Relaxed surfaces of Zn2PdTeRe2O14 (P-31c)

Miller indices refer to the conventional cell with roughly a = 5.2 Å, c = 23.0 Å. A slab's termination, or an adsorbate's site, needn't be the most stable one. Unless it was free, the lattice is the bulk crystal's, which may come from another functional.

A (0001) slab (28 O, 2 Pd, 4 Re, 2 Te and 4 Zn atoms), relaxed in r2SCAN+rVV10:
40
Lattice="5.1182 0 0 -2.5591 4.4325 0 0 0 37.5473" pbc="T T F"
O 0 2.955 7.288
Re 0 2.955 8.979
O -0.687 1.464 9.56
O 1.635 3.106 9.56
O -0.948 4.295 9.56
Zn 0 0 10.818
O 3.311 0.036 11.951
O 0.935 1.547 11.951
O 3.432 2.849 11.951
Te 2.559 1.478 13.008
Pd 0 2.955 13.011
O 1.809 0.038 14.069
O 4.181 1.548 14.069
O 1.687 2.847 14.069
Zn 0 0 15.194
O 0.661 1.464 16.458
O -1.622 3.128 16.458
O 0.961 4.273 16.458
Re 0 2.955 17.055
O 2.559 1.478 18.79
O 0 2.955 18.757
Re 2.559 1.478 20.492
O 1.598 0.159 21.089
O 4.181 1.305 21.089
O 1.898 2.969 21.089
Zn 0 0 22.353
O 0.872 1.586 23.478
O -1.622 2.885 23.478
O 0.75 4.395 23.478
Pd 2.559 1.478 24.536
Te 0 2.955 24.539
O -0.872 1.583 25.596
O 1.624 2.885 25.596
O -0.752 4.397 25.596
Zn 0 0 26.73
O 3.507 0.137 27.987
O 0.924 1.326 27.987
O 3.246 2.969 27.987
Re 2.559 1.478 28.568
O 2.559 1.478 30.26

A (0001) slab (56 O, 4 Pd, 8 Re, 4 Te and 8 Zn atoms), relaxed in r2SCAN+rVV10 with the first 42 atoms held:
80
Lattice="5.1182 0 0 -2.5591 4.4325 0 0 0 60.6178" pbc="T T F"
O 2.559 1.478 18.795
O 0 2.955 18.752
Re 2.559 1.478 20.497
O 1.599 0.159 21.094
O 4.181 1.305 21.094
O 1.897 2.969 21.094
Zn 0 0 22.357
O 0.872 1.585 23.483
O -1.623 2.885 23.483
O 0.751 4.396 23.483
Pd 2.559 1.478 24.541
Te 0 2.955 24.541
O -0.872 1.585 25.6
O 1.623 2.885 25.6
O -0.751 4.396 25.6
Zn 0 0 26.725
O 3.519 0.159 27.989
O 0.937 1.305 27.989
O 3.221 2.969 27.989
Re 2.559 1.478 28.586
O 2.559 1.478 30.287
O 0 2.955 30.33
Re 0 2.955 32.032
O -0.662 1.464 32.629
O 1.622 3.127 32.629
O -0.96 4.274 32.629
Zn 0 0 33.892
O 3.31 0.037 35.018
O 0.936 1.548 35.018
O 3.431 2.848 35.018
Te 2.559 1.478 36.077
Pd 0 2.955 36.077
O 1.808 0.037 37.135
O 4.182 1.548 37.135
O 1.687 2.848 37.135
Zn 0 0 38.261
O 0.662 1.464 39.524
O -1.622 3.127 39.524
O 0.96 4.274 39.524
Re 0 2.955 40.121
O 0 2.955 41.823
O 2.559 1.478 41.866
O 0 2.955 7.283
Re 0 2.955 8.974
O -0.688 1.464 9.556
O 1.635 3.105 9.556
O -0.947 4.296 9.556
Zn 0 0 10.813
O 3.311 0.036 11.947
O 0.935 1.547 11.947
O 3.431 2.85 11.947
Te 2.559 1.478 13.005
Pd 0 2.955 13.007
O 1.808 0.037 14.065
O 4.182 1.547 14.065
O 1.687 2.848 14.065
Zn 0 0 15.191
O 0.663 1.464 16.455
O -1.623 3.127 16.455
O 0.96 4.275 16.455
Re 0 2.955 17.051
Re 2.559 1.478 43.567
O 1.599 0.158 44.163
O 4.182 1.306 44.163
O 1.896 2.969 44.163
Zn 0 0 45.427
O 0.872 1.585 46.553
O -1.622 2.885 46.553
O 0.751 4.395 46.553
Pd 2.559 1.478 47.611
Te 0 2.955 47.613
O -0.872 1.583 48.671
O 1.624 2.886 48.671
O -0.752 4.397 48.671
Zn 0 0 49.805
O 3.506 0.137 51.062
O 0.924 1.328 51.062
O 3.247 2.968 51.062
Re 2.559 1.478 51.644
O 2.559 1.478 53.335
